Relaxed surfaces of ZrSbIr (F-43m)

Miller indices refer to the conventional cell with roughly a = 6.3 Å. A slab's termination, or an adsorbate's site, needn't be the most stable one. Unless it was free, the lattice is the bulk crystal's, which may come from another functional.

A (111) slab (4 Ir, 4 Sb and 4 Zr atoms), relaxed in r2SCAN+rVV10 with the first 6 atoms held:
12
Lattice="4.4627 0 0 -2.2314 3.8648 0 0 0 27.7533" pbc="T T F"
Sb 2.231 1.288 11.144
Ir 0 0 12.055
Zr 0 2.577 12.966
Sb 0 0 14.788
Ir 0 2.577 15.699
Zr 2.231 1.288 16.609
Sb 0 2.577 7.648
Ir 2.231 1.288 8.454
Zr 0 0 9.307
Sb 0 2.577 18.453
Ir 2.231 1.288 19.336
Zr 0 0 20.177

A (110) slab (7 Ir, 7 Sb and 7 Zr atoms), relaxed in r2SCAN+rVV10:
21
Lattice="4.4627 0 0 0 6.3112 0 0 0 28.3881" pbc="T T F"
Sb 0 3.261 7.315
Zr 0 0.034 7.588
Ir 2.231 1.552 7.693
Zr 2.231 3.12 9.684
Ir 0 4.766 9.734
Sb 2.231 6.26 9.768
Ir 2.231 1.56 11.968
Sb 0 3.144 11.952
Zr 0 6.303 11.972
Zr 2.231 3.142 14.194
Ir 0 4.721 14.194
Sb 2.231 6.294 14.194
Ir 2.231 1.56 16.42
Sb 0 3.144 16.436
Zr 0 6.303 16.416
Sb 2.231 6.26 18.62
Zr 2.231 3.12 18.705
Ir 0 4.766 18.654
Ir 2.231 1.552 20.695
Zr 0 0.034 20.801
Sb 0 3.261 21.073

A (331) slab (10 Ir, 10 Sb and 10 Zr atoms), relaxed in r2SCAN+rVV10 with the first 12 atoms held:
30
Lattice="4.4627 0 0 2.2314 9.7263 0 0 0 28.755" pbc="T T F"
Sb 4.463 4.095 11.844
Ir 2.231 2.56 12.206
Zr 4.463 1.024 12.568
Sb 2.231 7.679 13.292
Ir 4.463 6.143 13.654
Zr 2.231 4.607 14.016
Sb 2.231 1.536 14.739
Ir 0 0 15.101
Zr 4.463 8.191 15.463
Sb 4.463 5.119 16.187
Ir 2.231 3.583 16.549
Zr 4.463 2.048 16.911
Sb 4.462 2.924 7.611
Ir 2.231 1.498 8.066
Zr 2.231 9.643 8.307
Sb 2.231 6.654 8.82
Ir 4.462 5.069 9.322
Zr 2.231 3.591 9.645
Sb 2.231 0.467 10.463
Ir 2.231 8.709 10.757
Zr 4.463 7.119 11.075
Sb 2.231 8.703 17.659
Ir 4.463 7.21 17.991
Zr 2.231 5.632 18.378
Sb 2.231 2.474 19.051
Ir 4.463 1.02 19.447
Zr 4.463 9.172 19.848
Ir 2.231 4.525 20.679
Sb 4.463 6.247 20.687
Zr 4.463 3.122 21.095

A (100) slab (10 Ir, 10 Sb and 10 Zr atoms), relaxed in r2SCAN+rVV10:
30
Lattice="6.3112 0 0 0 6.3112 0 0 0 30.7781" pbc="T T F"
Ir 1.578 4.733 7.896
Sb 3.272 0.116 8.971
Sb 6.195 3.039 8.971
Zr 3.13 3.181 9.136
Zr 0.026 6.285 9.136
Ir 1.578 1.578 10.689
Ir 4.733 4.733 10.689
Zr 0.001 3.157 12.212
Zr 3.154 6.31 12.212
Sb 6.308 0.004 12.251
Sb 3.159 3.152 12.251
Ir 4.733 1.578 13.808
Ir 1.578 4.733 13.809
Zr 0.001 0 15.389
Sb 3.156 0 15.389
Sb 0 3.156 15.389
Zr 3.154 3.156 15.389
Ir 1.578 1.578 16.969
Ir 4.733 4.733 16.97
Sb 3.159 3.159 18.527
Sb 6.308 6.308 18.527
Zr 3.154 0.001 18.566
Zr 0.001 3.154 18.566
Ir 4.733 1.578 20.089
Ir 1.578 4.733 20.089
Zr 0.026 0.026 21.642
Zr 3.13 3.13 21.642
Sb 6.195 3.272 21.807
Sb 3.272 6.195 21.807
Ir 1.578 1.578 22.882
